Relaxed crystal structures

Mg3ZnO4 (P2/c), relaxed in r2SCAN:
{"group": "P2/c", "cell": {"a": 5.168, "b": 5.967, "c": 5.174, "beta": 109.53}, "sites": [["Mg", "2e", 0, 0.1251, 0.25], ["Mg", "2e", 0, 0.6247, 0.25], ["Mg", "2f", 0.5, 0.8744, 0.25], ["Zn", "2f", 0.5, 0.374, 0.25], ["O", "4g", 0.2481, 0.1222, -0.0032], ["O", "4g", 0.2445, 0.3725, 0.5009]]}

Mg3VO4 (P2/c), relaxed in r2SCAN:
{"group": "P2/c", "cell": {"a": 5.2, "b": 5.986, "c": 5.144, "beta": 109.28}, "sites": [["Mg", "2e", 0, 0.1235, 0.25], ["Mg", "2e", 0, 0.6258, 0.25], ["Mg", "2f", 0.5, 0.877, 0.25], ["V", "2f", 0.5, 0.3814, 0.25], ["O", "4g", 0.2488, 0.1227, -0.0031], ["O", "4g", 0.2397, 0.3688, 0.4997]]}

Mg3TiO4 (P2/c), relaxed in r2SCAN:
{"group": "P2/c", "cell": {"a": 5.248, "b": 6.034, "c": 5.132, "beta": 109.04}, "sites": [["Mg", "2e", 0, 0.1217, 0.25], ["Mg", "2e", 0, 0.6272, 0.25], ["Mg", "2f", 0.5, 0.8799, 0.25], ["Ti", "2f", 0.5, 0.389, 0.25], ["O", "4g", 0.25, 0.1226, -0.0033], ["O", "4g", 0.2336, 0.3642, 0.4983]]}

Mg3TiO4 (P2/c), no spin, relaxed in r2SCAN:
{"group": "P2/c", "cell": {"a": 5.29, "b": 6.013, "c": 5.041, "beta": 109.26}, "sites": [["Mg", "2e", 0, 0.1216, 0.25], ["Mg", "2e", 0, 0.6279, 0.25], ["Mg", "2f", 0.5, 0.8808, 0.25], ["Ti", "2f", 0.5, 0.4013, 0.25], ["O", "4g", 0.2523, 0.1248, 0.001], ["O", "4g", 0.2297, 0.3644, 0.5003]]}

Al3O4F (Cc), relaxed in r2SCAN:
{"group": "Cc", "cell": {"a": 9.597, "b": 4.775, "c": 6.665, "beta": 110.49}, "sites": [["Al", "4a", 0.005, 0.0061, 0.003], ["Al", "4a", 0.1079, 0.489, 0.2066], ["Al", "4a", 0.8608, 0.4817, 0.7724], ["O", "4a", -0.0122, 0.8096, 0.2418], ["O", "4a", 0.0669, 0.3396, 0.4394], ["O", "4a", 0.9045, 0.6667, 0.5491], ["O", "4a", 0.1825, 0.1646, 0.1495], ["F", "4a", 0.792, 0.8383, 0.8356]]}

Mg3VO4 (P4/mmm), relaxed in r2SCAN:
{"group": "P4/mmm", "cell": {"a": 2.994, "c": 8.468}, "sites": [["V", "1a", 0, 0, 0], ["Mg", "2h", 0.5, 0.5, 0.251], ["Mg", "1b", 0, 0, 0.5], ["O", "1c", 0.5, 0.5, 0], ["O", "2g", 0, 0, 0.2541], ["O", "1d", 0.5, 0.5, 0.5]]}

Mg3VO4 (P21/m), relaxed in r2SCAN:
{"group": "P2_1/m", "cell": {"a": 8.468, "b": 2.967, "c": 6.013, "beta": 90.39}, "sites": [["V", "2e", 0.123, 0.25, 0.1221], ["Mg", "2e", 0.6241, 0.25, 0.1268], ["Mg", "2e", 0.1262, 0.25, 0.6223], ["Mg", "2e", 0.6249, 0.25, 0.6253], ["O", "2e", 0.3774, 0.25, 0.124], ["O", "2e", 0.8696, 0.25, 0.1368], ["O", "2e", 0.3761, 0.25, 0.6235], ["O", "2e", 0.8751, 0.25, 0.6186]]}
